Relaxed surfaces of Ta3W4GeSi13 (I4mm)

Miller indices refer to the conventional cell with roughly a = 3.2 Å, c = 55.8 Å. A slab's termination, or an adsorbate's site, needn't be the most stable one. Unless it was free, the lattice is the bulk crystal's, which may come from another functional.

A (001) slab (1 Ge, 13 Si, 3 Ta and 4 W atoms), relaxed in r2SCAN+rVV10 with the first 13 atoms held:
21
Lattice="3.2322 0 0 0 3.2322 0 0 0 41.4138" pbc="T T F"
W 0 0 12.628
Si 1.616 1.616 13.936
Si 0 0 15.263
Ta 1.616 1.616 16.614
Si 0 0 17.973
Si 1.616 1.616 19.299
W 0 0 20.598
Si 1.616 1.616 21.901
Si 0 0 23.225
Ta 1.616 1.616 24.584
Si 0 0 25.941
Si 1.616 1.616 27.266
W 0 0 28.57
Si 0 0 7.543
W 1.616 1.616 8.774
Si 0 0 10.047
Si 1.616 1.616 11.335
Si 1.616 1.616 29.875
Si 0 0 31.2
Ta 1.616 1.616 32.529
Ge 0 0 33.957

A (107) slab (4 Ge, 52 Si, 12 Ta and 16 W atoms), relaxed in r2SCAN+rVV10 with the first 28 atoms held:
84
Lattice="3.2322 0 0 -1.6161 30.1214 0 0 0 25.9507" pbc="T T F"
W 1.616 1.874 11.455
Ta 0 6.175 11.454
W 1.616 10.59 11.499
W 0 14.793 11.459
Ta 1.616 19.095 11.458
W 0 23.394 11.456
Ta 1.616 27.695 11.456
Si 1.616 4.296 12.436
Si 0 17.235 12.448
Si 0 25.828 12.443
Si 0 0.059 12.463
Si 0 8.78 12.509
Si 1.616 12.999 12.475
Si 1.616 21.583 12.466
Si 0 2.473 13.441
Si 1.616 15.398 13.448
Si 1.616 23.994 13.443
Ge 1.616 6.873 13.481
Si 0 11.171 13.478
Si 0 19.747 13.466
Si 0 28.345 13.463
Ta 0 4.961 14.449
W 1.616 0.66 14.45
W 1.616 9.376 14.495
W 0 13.579 14.454
Ta 1.616 17.881 14.454
W 0 22.18 14.452
Ta 1.616 26.481 14.451
Ge 1.616 9.383 7.424
Si 1.616 0.669 7.594
Si 0 4.798 7.579
Si 0 13.508 7.623
Si 1.616 17.672 7.591
Si 0 22.18 7.6
Si 1.616 26.291 7.595
Ta 0 7.385 8.431
Ta 1.616 20.259 8.449
Ta 1.616 28.873 8.443
W 1.616 3.051 8.558
W 1.616 11.761 8.586
W 0 15.941 8.564
W 0 24.553 8.566
Si 0 1.265 9.423
Si 1.616 5.537 9.372
Si 0 9.978 9.409
Si 0 18.432 9.388
Si 1.616 22.775 9.43
Si 0 27.052 9.389
Si 1.616 14.185 9.456
Si 0 3.7 10.437
Si 1.616 16.611 10.444
Si 0 20.968 10.449
Si 1.616 25.212 10.445
Si 0 29.572 10.445
Ge 1.616 8.113 10.458
Si 0 12.382 10.47
Si 1.616 3.072 15.464
Si 0 7.558 15.523
Si 1.616 11.777 15.479
Si 0 16.003 15.464
Si 1.616 20.362 15.465
Si 0 24.604 15.46
Si 1.616 28.964 15.462
Si 0 1.278 16.487
Si 0 9.967 16.505
Si 1.616 14.191 16.496
Si 0 18.525 16.521
Si 1.616 22.797 16.48
Si 0 27.127 16.516
Ge 1.616 5.665 16.573
W 0 21.018 17.343
W 0 29.621 17.342
W 1.616 8.212 17.403
W 0 12.406 17.354
Ta 0 3.779 17.484
Ta 1.616 16.702 17.467
Ta 1.616 25.307 17.46
Si 1.616 1.861 18.324
Si 1.616 10.649 18.326
Si 0 14.78 18.337
Si 1.616 19.283 18.317
Si 0 23.39 18.312
Si 1.616 27.884 18.314
Si 0 6.473 18.436

A (110) slab (5 Ge, 65 Si, 15 Ta and 20 W atoms), relaxed in r2SCAN+rVV10:
105
Lattice="4.571 0 0 -2.2855 27.9163 0 0 0 24.0421" pbc="T T F"
Ge 2.286 9.382 7.164
Si 2.286 1.355 7.397
Si 2.286 6.525 7.39
Ta 0 7.929 7.427
Si 0 10.921 7.396
Si 0 18.581 7.398
Ta 2.286 19.953 7.433
Si 0 21.327 7.403
Si 0 26.534 7.405
Ta 2.286 27.91 7.428
Si 0 2.738 7.489
Si 0 5.221 7.492
Si 0 13.371 7.456
Si 2.286 14.717 7.465
Si 2.286 17.2 7.469
Si 2.286 22.693 7.476
Si 2.286 25.174 7.484
W 2.286 3.968 7.637
W 2.286 12.122 7.607
W 0 15.957 7.622
W 0 23.934 7.629
Ta 2.286 7.983 9.648
Ge 0 9.385 9.643
Si 0 1.335 9.687
Si 2.286 5.293 9.743
Si 0 6.607 9.694
Si 2.286 10.773 9.688
Si 0 17.276 9.738
Si 2.286 18.612 9.687
Ta 0 19.953 9.706
Si 2.286 21.293 9.69
Si 0 22.627 9.745
Si 0 25.239 9.747
Si 2.286 26.574 9.691
Ta 0 27.913 9.706
Si 2.286 2.67 9.755
W 0 3.98 9.803
W 0 12.086 9.787
Si 2.286 13.373 9.751
Si 0 14.677 9.75
W 2.286 15.972 9.794
W 2.286 23.932 9.792
Si 2.286 1.339 12.021
Si 0 2.656 12.021
W 2.286 3.989 12.021
Si 0 5.316 12.021
Si 2.286 6.628 12.021
Ta 0 7.98 12.021
Ge 2.286 9.366 12.021
Si 0 10.754 12.021
W 2.286 12.059 12.021
Si 0 13.369 12.021
Si 2.286 14.671 12.021
W 0 15.981 12.021
Si 2.286 17.299 12.021
Si 0 18.609 12.021
Ta 2.286 19.956 12.021
Si 0 21.298 12.021
Si 2.286 22.612 12.021
W 0 23.933 12.021
Si 2.286 25.255 12.021
Si 0 26.571 12.021
Ta -2.286 27.913 12.021
W 0 3.98 14.239
W 2.286 15.972 14.248
Si 2.286 2.67 14.287
Si 2.286 5.293 14.299
Si 0 6.607 14.348
W 0 12.086 14.255
Si 2.286 13.373 14.291
Si 0 14.677 14.292
Si 0 17.276 14.305
Ta 0 19.953 14.336
Si 0 22.627 14.297
W 2.286 23.932 14.25
Si 0 25.239 14.295
Ta 0 27.913 14.336
Si 0 1.335 14.355
Ta 2.286 7.983 14.394
Ge 0 9.385 14.4
Si 2.286 10.773 14.354
Si 2.286 18.612 14.355
Si 2.286 21.293 14.352
Si 2.286 26.574 14.351
W 2.286 3.968 16.405
W 2.286 12.122 16.435
W 0 15.957 16.42
W 0 23.934 16.413
Si 0 5.221 16.55
Si 2.286 1.355 16.645
Si 0 2.738 16.553
Ta 0 7.929 16.615
Si 0 10.921 16.646
Si 0 13.371 16.586
Si 2.286 14.717 16.577
Si 2.286 17.2 16.573
Si 0 18.581 16.644
Ta 2.286 19.953 16.609
Si 0 21.327 16.639
Si 2.286 22.693 16.566
Si 2.286 25.174 16.558
Si 0 26.534 16.637
Ta 2.286 27.91 16.614
Si 2.286 6.525 16.652
Ge 2.286 9.382 16.878

A (112) slab (5 Ge, 65 Si, 15 Ta and 20 W atoms), relaxed in r2SCAN+rVV10 with the first 39 atoms held:
105
Lattice="4.571 0 0 0 28.0097 0 0 0 26.1746" pbc="T T F"
Si 2.286 24.777 11.021
Si 0 26.097 11.13
Ta 2.286 27.452 11.24
Si 0 0.794 11.351
Si 2.286 2.115 11.459
W 0 3.414 11.566
Si 2.286 4.711 11.672
Si 0 6.019 11.779
Ta 2.286 7.387 11.891
Ge 0 8.79 12.006
Si 2.286 10.188 12.12
W 0 11.481 12.226
Si 2.286 12.759 12.331
Si 0 14.072 12.438
W 2.286 15.349 12.543
Si 0 16.653 12.649
Si 2.286 17.975 12.758
Ta 0 19.322 12.868
Si 2.286 20.676 12.979
Si 0 21.998 13.087
W 2.286 23.293 13.193
Si 0 24.591 13.299
Si 2.286 25.911 13.407
Ta 0 27.265 13.518
Si 2.286 0.608 13.629
Si 0 1.929 13.737
W 2.286 3.228 13.844
Si 0 4.525 13.95
Si 2.286 5.832 14.057
Ta 0 7.2 14.169
Ge 2.286 8.604 14.284
Si 0 10.002 14.398
W 2.286 11.295 14.504
Si 0 12.573 14.609
Si 2.286 13.886 14.716
W 0 15.162 14.821
Si 2.286 16.466 14.927
Si 0 17.788 15.036
Ta 2.286 19.135 15.146
Ge 0 9.165 7.491
Si 2.286 10.782 7.553
W 0 11.834 7.833
Si 2.286 13.154 7.775
Si 0 14.477 7.907
Si 0 16.971 8.106
Si 2.286 18.32 8.13
W 2.286 15.692 8.162
Ta 0 19.704 8.304
Si 2.286 21.074 8.374
Si 0 22.434 8.559
W 2.286 23.659 8.806
Si 0 24.903 8.781
Si 2.286 26.275 8.837
Si 2.286 0.975 9.037
Ta 0 27.62 8.979
Si 0 2.343 9.192
Si 0 4.854 9.394
W 2.286 3.573 9.454
Si 2.286 6.154 9.471
Ge 2.286 8.931 9.457
Ta 0 7.577 9.629
Si 0 10.352 9.842
W 2.286 11.67 10.001
Si 0 12.947 10.07
Si 2.286 14.244 10.182
W 0 15.531 10.313
Si 2.286 16.835 10.374
Si 0 18.175 10.432
Ta 2.286 19.511 10.557
Si 0 20.852 10.656
Si 2.286 22.178 10.808
W 0 23.474 10.971
Si 0 20.469 15.287
Si 2.286 21.803 15.352
W 0 23.102 15.416
Si 2.286 24.401 15.574
Si 0 25.724 15.725
Ta 2.286 27.064 15.827
Si 0 0.381 15.946
Si 2.286 1.713 16.003
W 0 3.019 16.046
Si 2.286 4.321 16.235
Si 0 5.574 16.289
Ta 2.286 6.963 16.585
W 0 11.148 16.623
Si 2.286 9.952 16.712
Ge 0 8.56 16.826
Si 2.286 12.402 16.921
W 2.286 14.993 16.945
Si 0 13.736 17.031
Si 0 16.234 17.196
Si 2.286 17.589 17.343
Ta 0 18.955 17.416
Si 2.286 20.298 17.555
Si 0 21.681 17.619
W 2.286 22.921 17.576
Si 0 24.148 17.819
Si 2.286 25.501 18.019
Ta 0 26.867 18.078
W 2.286 2.837 18.228
Si 2.286 0.223 18.261
Si 0 1.574 18.266
Si 0 4.043 18.395
Ta 0 6.639 18.536
Si 2.286 5.387 18.713
